Relaxed crystal structures

Ag2NiF6 (P42/mnm), relaxed in r2SCAN:
{"group": "P4_2/mnm", "cell": {"a": 4.865, "c": 10.113}, "sites": [["Ag", "4e", 0, 0, 0.3375], ["Ni", "2a", 0, 0, 0], ["F", "4f", 0.2684, 0.2684, 0], ["F", "8j", 0.3102, 0.3102, 0.3575]]}

Ag2NiF6 (P21/c), relaxed in r2SCAN:
{"group": "P2_1/n", "cell": {"a": 4.844, "b": 4.886, "c": 10.183, "beta": 93.14}, "sites": [["Ni", "2a", 0, 0, 0], ["Ag", "4e", 1.0011, 0.9755, 0.3348], ["F", "4e", 0.1937, 0.7852, 0.1346], ["F", "4e", 0.8278, 0.1742, 0.1551], ["F", "4e", 0.2125, 0.7631, 0.4917]]}

LuMn2O5 (Pbam), relaxed in r2SCAN:
{"group": "Pbam", "cell": {"a": 7.15, "b": 8.4, "c": 5.63}, "sites": [["Lu", "4g", 0.1355, 0.3297, 0], ["Mn", "4e", 0, 0, 0.2544], ["Mn", "4h", 0.0889, 0.651, 0.5], ["O", "4f", 0, 0.5, 0.2678], ["O", "4g", 0.164, 0.0581, 0], ["O", "4h", 0.1509, 0.0708, 0.5], ["O", "8i", 0.11, 0.7941, 0.241]]}

Sc2V4O9 (P-3c1), relaxed in r2SCAN:
{"group": "P-3c1", "cell": {"a": 5.118, "c": 13.993}, "sites": [["Sc", "4c", 0, 0, 0.1457], ["V", "4d", "1/3", "2/3", 0.0127], ["V", "4d", "1/3", "2/3", 0.3162], ["O", "6f", 0.3134, 0, 0.25], ["O", "12g", 0.0262, 0.3746, 0.9176]]}
